Relaxed crystal structures

Al(PF6)3 (R32), relaxed in r2SCAN+rVV10:
{"group": "R32", "cell": {"a": 8.127, "c": 13.55}, "sites": [["Al", "3a", 0, 0, 0], ["P", "9d", 0.3507, 0, 0], ["F", "18f", 0.2172, 0.0856, 0.0708], ["F", "18f", 0.5167, 0.091, 0.0746], ["F", "18f", 0.2362, 0.8138, 0.0617]]}

Be(PF6)F (R-3), relaxed in r2SCAN+rVV10:
{"group": "R-3", "cell": {"a": 20.674, "c": 5.63}, "sites": [["Be", "18f", 0.1521, 0.0561, -0.006], ["P", "18f", 0.245, 0.2043, 0.2828], ["F", "18f", 0.1122, 0.095, 0.887], ["F", "18f", 0.2079, 0.1088, 0.1878], ["F", "18f", 0.1535, 0.1891, 0.214], ["F", "18f", 0.2098, 0.1686, 0.528], ["F", "18f", 0.2621, 0.224, 0.0127], ["F", "18f", 0.3204, 0.2077, 0.3341], ["F", "18f", 0.2676, 0.2847, 0.3603]]}

Li(CF4)2(PF6) (P-1), relaxed in r2SCAN+rVV10:
{"group": "P-1", "cell": {"a": 5.859, "b": 7.936, "c": 10.287, "alpha": 105.86, "beta": 90.35, "gamma": 70.99}, "sites": [["Li", "2i", -0.1951, 0.5009, 0.896], ["P", "2i", 0.8244, 0.3344, 0.1159], ["C", "2i", 0.558, 0.0061, 0.7451], ["C", "2i", 0.8669, 0.3151, 0.5694], ["F", "2i", 0.8367, 0.2761, -0.0495], ["F", "2i", 0.8337, 0.1358, 0.1165], ["F", "2i", 0.8194, 0.5429, 0.1047], ["F", "2i", 0.8087, 0.4099, 0.2759], ["F", "2i", 0.1189, 0.2772, 0.107], ["F", "2i", 0.5291, 0.4093, 0.121], ["F", "2i", 0.483, 0.0772, 0.8755], ["F", "2i", 0.8919, 0.3098, 0.6991], ["F", "2i", 0.7865, -0.0058, 0.7261], ["F", "2i", 0.8007, 0.1739, 0.5031], ["F", "2i", 0.4221, 0.1154, 0.6761], ["F", "2i", 0.5397, -0.1614, 0.7002], ["F", "2i", 0.7, 0.4733, 0.5705], ["F", "2i", 1.0763, 0.3026, 0.5151]]}

Li(CF4)3(PF6) (R3), relaxed in r2SCAN+rVV10:
{"group": "R3", "cell": {"a": 9.103, "c": 12.138}, "sites": [["Li", "3a", 0, 0, -0.0771], ["P", "3a", 0, 0, 0.1302], ["C", "9b", 0.3692, 0.1968, 0.8541], ["F", "9b", 0.2058, 0.1566, 0.8362], ["F", "9b", 0.424, 0.2878, 0.9447], ["F", "9b", 0.4596, 0.2834, 0.769], ["F", "9b", 0.3726, 0.055, 0.8654], ["F", "9b", 0.0239, 0.1535, 0.0455], ["F", "9b", 0.1561, 0.1325, 0.2014]]}

Sr(CF4)6(PF6)2 (R-3), relaxed in r2SCAN+rVV10:
{"group": "R-3", "cell": {"a": 11.944, "c": 14.366}, "sites": [["Sr", "3a", 0, 0, 0], ["P", "6c", 0, 0, 0.2238], ["C", "18f", 0.2929, 0.327, 0.085], ["F", "18f", 0.225, 0.2372, 0.0187], ["F", "18f", 0.4069, 0.4082, 0.0506], ["F", "18f", 0.2293, 0.387, 0.1069], ["F", "18f", 0.3044, 0.2677, 0.1583], ["F", "18f", 0.0953, -0.0243, 0.1518], ["F", "18f", 0.1216, 0.0958, 0.2832]]}

Mg(CF4)3(PF6)2 (P1), relaxed in r2SCAN+rVV10:
{"group": "P1", "cell": {"a": 8.856, "b": 11.099, "c": 8.942, "alpha": 52.73, "beta": 39.59, "gamma": 46.13}, "sites": [["Mg", "1a", -0.0974, -0.0237, 0.0528], ["P", "1a", -0.0054, 0.2055, -0.3869], ["P", "1a", -0.1949, -0.254, 0.4922], ["C", "1a", 0.4142, 0.0778, -0.0316], ["C", "1a", -0.4212, 0.3124, 0.2883], ["C", "1a", 0.1992, -0.3549, -0.1761], ["F", "1a", 0.1576, 0.059, -0.2622], ["F", "1a", 0.0569, -0.1975, 0.2212], ["F", "1a", -0.2583, 0.1524, -0.11], ["F", "1a", -0.3543, -0.1066, 0.3646], ["F", "1a", 0.2466, 0.2355, -0.6265], ["F", "1a", -0.0214, -0.3826, 0.5788], ["F", "1a", -0.1828, 0.3333, -0.4692], ["F", "1a", -0.4455, -0.2871, 0.7268], ["F", "1a", -0.115, 0.3412, -0.276], ["F", "1a", 0.0984, 0.0516, -0.4639], ["F", "1a", -0.3067, -0.102, 0.5785], ["F", "1a", -0.0771, -0.3881, 0.3731], ["F", "1a", 0.2733, 0.0448, -0.0018], ["F", "1a", 0.2609, 0.2213, 0.0455], ["F", "1a", 0.6146, 0.0911, -0.2589], ["F", "1a", 0.5069, -0.0478, 0.0904], ["F", "1a", -0.246, 0.1665, 0.1914], ["F", "1a", -0.2851, 0.3447, 0.2632], ["F", "1a", -0.5169, 0.4339, 0.1718], ["F", "1a", -0.6062, 0.2815, 0.5124], ["F", "1a", 0.0411, -0.2117, -0.0814], ["F", "1a", 0.315, -0.4797, -0.0772], ["F", "1a", 0.3704, -0.3219, -0.4054], ["F", "1a", 0.0421, -0.3835, -0.1258]]}

Li(CF4)3(PF6) (P-1), relaxed in r2SCAN+rVV10:
{"group": "P-1", "cell": {"a": 8.715, "b": 7.757, "c": 9.172, "alpha": 86.2, "beta": 104.25, "gamma": 68.68}, "sites": [["Li", "2i", -0.1263, -0.1181, -0.1502], ["P", "2i", -0.0449, -0.2186, 0.1655], ["C", "2i", -0.416, -0.3002, -0.1778], ["C", "2i", 0.116, -0.3027, -0.3471], ["C", "2i", -0.5038, 0.2126, -0.3398], ["F", "2i", 0.0508, -0.2758, 0.031], ["F", "2i", -0.2061, -0.0607, 0.0285], ["F", "2i", 0.0389, -0.059, 0.1911], ["F", "2i", -0.1276, -0.3695, 0.1322], ["F", "2i", 0.1201, -0.3666, 0.29], ["F", "2i", -0.1439, -0.1476, 0.2873], ["F", "2i", -0.2608, -0.3063, -0.1814], ["F", "2i", -0.5135, -0.2687, -0.3205], ["F", "2i", -0.3975, -0.4616, -0.1057], ["F", "2i", -0.4862, -0.1624, -0.1083], ["F", "2i", -0.0455, -0.2424, -0.3338], ["F", "2i", -0.3604, 0.0563, -0.3233], ["F", "2i", 0.1483, -0.4606, -0.4013], ["F", "2i", -0.6312, 0.1966, -0.4419], ["F", "2i", 0.2243, -0.33, -0.2104], ["F", "2i", -0.5353, 0.2249, -0.2072], ["F", "2i", 0.1265, -0.1742, -0.4402], ["F", "2i", -0.4761, 0.3596, -0.3866]]}

Li(CF4)2(PF6) (R3), relaxed in r2SCAN+rVV10:
{"group": "R3", "cell": {"a": 21.975, "c": 4.664}, "sites": [["Li", "9b", 0.068, 0.1395, -0.0231], ["P", "9b", 0.1503, 0.0774, -0.0205], ["C", "9b", 0.2169, 0.2873, 0.2753], ["C", "9b", 0.2155, -0.0606, -0.2572], ["F", "9b", 0.0902, 0.0777, 0.1873], ["F", "9b", 0.0866, 0.0164, -0.2138], ["F", "9b", 0.1469, 0.0134, 0.1723], ["F", "9b", 0.1459, 0.1375, -0.2127], ["F", "9b", 0.2097, 0.1346, 0.1767], ["F", "9b", 0.2059, 0.0764, -0.2319], ["F", "9b", 0.151, 0.2375, 0.2039], ["F", "9b", 0.1507, -0.0698, -0.2984], ["F", "9b", 0.2237, 0.3492, 0.2247], ["F", "9b", 0.214, -0.1195, -0.3258], ["F", "9b", 0.2265, 0.2807, 0.5503], ["F", "9b", 0.2604, -0.0089, -0.4205], ["F", "9b", 0.262, 0.2786, 0.1206], ["F", "9b", 0.2327, -0.0456, 0.0151]]}

Li(CF4)3(PF6) (P-1), relaxed in r2SCAN+rVV10:
{"group": "P-1", "cell": {"a": 9.013, "b": 7.415, "c": 9.958, "alpha": 99.9, "beta": 75.1, "gamma": 67.08}, "sites": [["Li", "2i", -0.0576, -0.1839, -0.123], ["P", "2i", -0.1544, -0.1123, 0.1781], ["C", "2i", -0.341, -0.3692, -0.1276], ["C", "2i", 0.2945, -0.5031, -0.3765], ["C", "2i", -0.2287, -0.0252, -0.355], ["F", "2i", 0.0187, -0.266, 0.0316], ["F", "2i", -0.2393, -0.0108, 0.0643], ["F", "2i", -0.0743, 0.0543, 0.1874], ["F", "2i", -0.2277, -0.2748, 0.1598], ["F", "2i", -0.0584, -0.2109, 0.2793], ["F", "2i", -0.322, 0.0478, 0.3122], ["F", "2i", -0.1847, -0.3794, -0.1447], ["F", "2i", -0.3827, -0.3232, -0.2395], ["F", "2i", -0.3334, -0.5492, -0.1239], ["F", "2i", -0.4542, -0.226, -0.0051], ["F", "2i", 0.1238, -0.4377, -0.3097], ["F", "2i", -0.2341, -0.0087, -0.2161], ["F", "2i", 0.3671, -0.7002, -0.446], ["F", "2i", -0.3853, 0.0286, -0.3554], ["F", "2i", 0.3605, -0.4676, -0.2773], ["F", "2i", -0.1692, 0.0969, -0.4025], ["F", "2i", 0.314, -0.4002, -0.4699], ["F", "2i", -0.1248, -0.2187, -0.4347]]}

Li(CF4)3(PF6) (P-1), relaxed in r2SCAN+rVV10:
{"group": "P-1", "cell": {"a": 8.109, "b": 8.155, "c": 12.72, "alpha": 121.05, "beta": 82.38, "gamma": 115.36}, "sites": [["Li", "2i", -0.0931, -0.2151, -0.1718], ["P", "2i", 0.2292, 0.1478, -0.1137], ["C", "2i", -0.0756, -0.2832, -0.4652], ["C", "2i", -0.4606, -0.1986, -0.194], ["C", "2i", -0.0583, -0.5886, -0.1864], ["F", "2i", 0.006, 0.0675, -0.1436], ["F", "2i", 0.1713, -0.0963, -0.1464], ["F", "2i", 0.1897, 0.207, 0.0304], ["F", "2i", 0.2542, 0.077, -0.2545], ["F", "2i", 0.2665, 0.3781, -0.0771], ["F", "2i", 0.4357, 0.2097, -0.0803], ["F", "2i", -0.0589, -0.3387, -0.3859], ["F", "2i", -0.194, -0.4521, -0.5608], ["F", "2i", -0.137, -0.1357, -0.4097], ["F", "2i", 0.0857, -0.2122, -0.5016], ["F", "2i", -0.3509, -0.3024, -0.2474], ["F", "2i", -0.1205, -0.5192, -0.2431], ["F", "2i", -0.5005, -0.158, -0.2724], ["F", "2i", 0.0396, -0.6856, -0.2617], ["F", "2i", -0.3701, -0.0231, -0.0912], ["F", "2i", 0.0432, -0.4242, -0.0833], ["F", "2i", -0.6096, -0.3224, -0.1718], ["F", "2i", -0.2009, -0.7192, -0.1644]]}
